Relaxed structures: P6/mmm NbAu2(11-20) on Pnnm FeP2(101)

3 cells of NbAu2(11-20) on 2 of FeP2(101), with [0001] along [11-1]; the film is strained by −1.4% and −3.1% in the plane and +1.8% along its normal. The learned potential PET-MAD placed the film on the substrate, for up to three pairs of terminations. DFT then relaxed up to 6 Å on each side of the interface, with the rest of the substrate held and the rest of the film rigid, and the same atoms of each slab alone.

The interface (30 Au, 40 Fe, 15 Nb and 80 P atoms), relaxed in r2SCAN+rVV10:
165
Lattice="5.6158 5.6211 0 -5.6158 5.6211 0 0 0 48" pbc="T T F"
P -0.217 3.595 7.204
P -3.027 4.847 7.202
P 2.589 4.847 7.202
P -0.216 9.216 7.204
Fe -2.224 2.865 7.549
Fe -5.032 5.574 7.546
Fe 0.584 5.574 7.546
Fe -2.224 8.486 7.549
P 1.336 2.056 7.687
P -1.471 6.381 7.686
P 4.145 6.381 7.686
P 1.336 7.677 7.687
P -1.505 3.536 9.444
P -4.311 4.899 9.441
P 1.305 4.899 9.441
P -1.505 9.157 9.444
Fe 2.03 2.805 9.851
Fe -0.775 5.629 9.852
Fe 4.841 5.629 9.852
Fe 2.03 8.426 9.851
P -0.017 2.064 10.231
P -2.823 6.369 10.23
P 2.793 6.369 10.23
P -0.017 7.685 10.231
P -2.808 3.545 11.789
P 2.808 3.545 11.789
P 0 4.886 11.789
P 0 10.508 11.789
Fe 0.736 2.811 12.194
Fe -2.072 5.621 12.194
Fe 3.544 5.621 12.194
Fe 0.736 8.432 12.194
P -1.337 2.076 12.6
P -4.144 6.356 12.6
P 1.471 6.356 12.6
P -1.336 7.697 12.6
P 1.499 3.545 14.163
P -1.309 4.886 14.163
P 4.307 4.886 14.163
P 1.499 9.166 14.163
Fe -0.573 2.811 14.569
Fe -3.381 5.621 14.569
Fe 2.235 5.621 14.569
Fe -0.573 8.432 14.569
P 0.163 0.735 14.974
P 0.163 6.356 14.974
P -2.645 7.697 14.974
P 2.971 7.697 14.974
P 0.191 3.545 16.537
P -2.617 4.886 16.537
P 2.999 4.886 16.537
P 0.191 9.166 16.537
Fe -1.881 2.811 16.942
Fe -4.689 5.621 16.942
Fe 0.927 5.621 16.942
Fe -1.881 8.432 16.942
P 1.662 2.076 17.348
P -1.146 6.356 17.348
P 4.47 6.356 17.348
P 1.662 7.697 17.348
P -1.118 3.545 18.911
P -3.925 4.886 18.911
P 1.69 4.886 18.911
P -1.118 9.166 18.911
Fe 2.426 2.811 19.317
Fe -0.382 5.621 19.317
Fe 5.234 5.621 19.317
Fe 2.426 8.432 19.317
P 0.354 2.076 19.722
P -2.454 6.356 19.722
P 3.162 6.356 19.722
P 0.354 7.697 19.722
P -2.426 3.545 21.285
P 3.19 3.545 21.285
P 0.382 4.886 21.285
P 0.382 10.508 21.285
Fe 1.117 2.81 21.691
Fe -1.69 5.621 21.691
Fe 3.925 5.621 21.691
Fe 1.117 8.432 21.691
P -0.955 2.076 22.096
P -3.762 6.356 22.096
P 1.853 6.356 22.096
P -0.955 7.697 22.096
P 1.881 3.545 23.659
P -0.927 4.886 23.659
P 4.689 4.886 23.659
P 1.881 9.166 23.659
Fe -0.191 2.811 24.065
Fe -2.999 5.621 24.065
Fe 2.617 5.621 24.065
Fe -0.191 8.432 24.065
P 0.548 0.738 24.471
P 0.546 6.356 24.47
P -2.26 7.697 24.468
P 3.359 7.699 24.477
P 0.561 3.551 26.045
P -2.246 4.891 26.048
P 3.366 4.891 26.033
P 0.572 9.177 26.015
Fe -4.314 5.628 26.439
Fe 1.3 5.623 26.438
Fe -1.501 8.445 26.429
Fe -1.498 2.819 26.451
P 2.052 2.08 26.83
P -0.761 6.365 26.834
P 4.853 6.362 26.832
P 2.05 7.702 26.822
P -0.784 9.197 28.433
P -0.82 3.587 28.504
P -3.621 4.869 28.471
P 1.984 4.883 28.465
Fe 2.773 2.825 28.824
Fe 5.574 5.62 28.792
Fe -0.052 5.673 28.784
Fe 2.752 8.403 28.763
P 0.703 2.061 29.235
P -2.13 6.343 29.197
P 3.507 6.322 29.171
P 0.689 7.723 29.158
Nb -1.249 9.953 30.909
Nb -3.147 8 31.152
Au 1.521 9.04 31.235
Nb 0.519 0.519 31.314
Au -0.401 3.32 31.256
Au 1.517 5.131 31.261
Au -2.248 5.299 31.408
Au -0.313 7.124 31.386
Au 3.338 7.066 31.459
Nb -2.25 3.353 33.624
Au 0.589 9.847 33.637
Au 0.538 2.431 33.655
Au 2.439 4.278 33.651
Nb -0.323 5.202 33.662
Au 4.342 6.121 33.725
Au -3.213 6.162 33.74
Nb 1.495 7.065 33.741
Au -1.312 8.01 33.687
Au -0.359 3.322 36.03
Au -2.247 5.215 36.03
Au 1.513 5.196 36.03
Nb -5.051 6.139 36.03
Au -0.376 7.088 36.03
Au 3.385 7.069 36.03
Nb -3.179 8.013 36.03
Au 1.496 8.962 36.03
Nb -1.307 9.887 36.03
Au 0.548 2.417 38.371
Au 2.42 4.291 38.371
Au -3.156 6.122 38.369
Au 4.292 6.165 38.371
Au -1.284 7.996 38.369
Au 0.588 9.87 38.369
Nb -2.247 3.331 38.471
Nb -0.375 5.205 38.471
Nb 1.497 7.079 38.471
Nb -5.049 6.145 40.552
Nb -3.177 8.019 40.552
Nb -1.306 9.893 40.552
Au -0.305 3.277 40.885
Au 1.567 5.151 40.885
Au -2.298 5.276 40.888
Au 3.439 7.025 40.885
Au -0.426 7.149 40.888
Au 1.446 9.023 40.888

The strained slab of P6/mmm NbAu2(11-20) alone (30 Au and 15 Nb atoms), relaxed in r2SCAN+rVV10:
45
Lattice="5.6158 5.6211 0 -5.6158 5.6211 0 0 0 23.04" pbc="T T F"
Au -0.503 3.401 6.677
Au 1.368 5.275 6.677
Au -2.492 5.395 6.678
Au 3.239 7.15 6.68
Au -0.62 7.269 6.678
Au 1.25 9.145 6.676
Nb 0.373 0.651 7.01
Nb 2.246 2.525 7.01
Nb 4.117 4.399 7.01
Nb -2.434 3.461 9.038
Nb -0.562 5.335 9.037
Nb 1.31 7.208 9.036
Au 0.352 2.546 9.182
Au 2.224 4.42 9.182
Au -3.349 6.25 9.183
Au 4.096 6.293 9.183
Au -1.477 8.123 9.183
Au 0.395 9.997 9.183
Nb 0.372 0.647 11.522
Nb 2.244 2.521 11.522
Au -0.553 3.451 11.522
Nb 4.115 4.394 11.522
Au -2.441 5.343 11.523
Au 1.319 5.325 11.522
Au -0.569 7.217 11.523
Au 3.191 7.198 11.522
Au 1.303 9.091 11.523
Au 0.355 2.546 13.863
Au 2.227 4.42 13.863
Au -3.35 6.251 13.862
Au 4.098 6.294 13.863
Au -1.478 8.125 13.862
Au 0.394 9.999 13.862
Nb -2.44 3.46 13.963
Nb -0.569 5.334 13.963
Nb 1.304 7.207 13.963
Nb 0.373 0.653 16.044
Nb 2.245 2.527 16.044
Nb 4.117 4.4 16.044
Au -0.499 3.406 16.377
Au 1.373 5.28 16.377
Au -2.492 5.404 16.38
Au 3.245 7.154 16.377
Au -0.62 7.278 16.38
Au 1.252 9.152 16.38
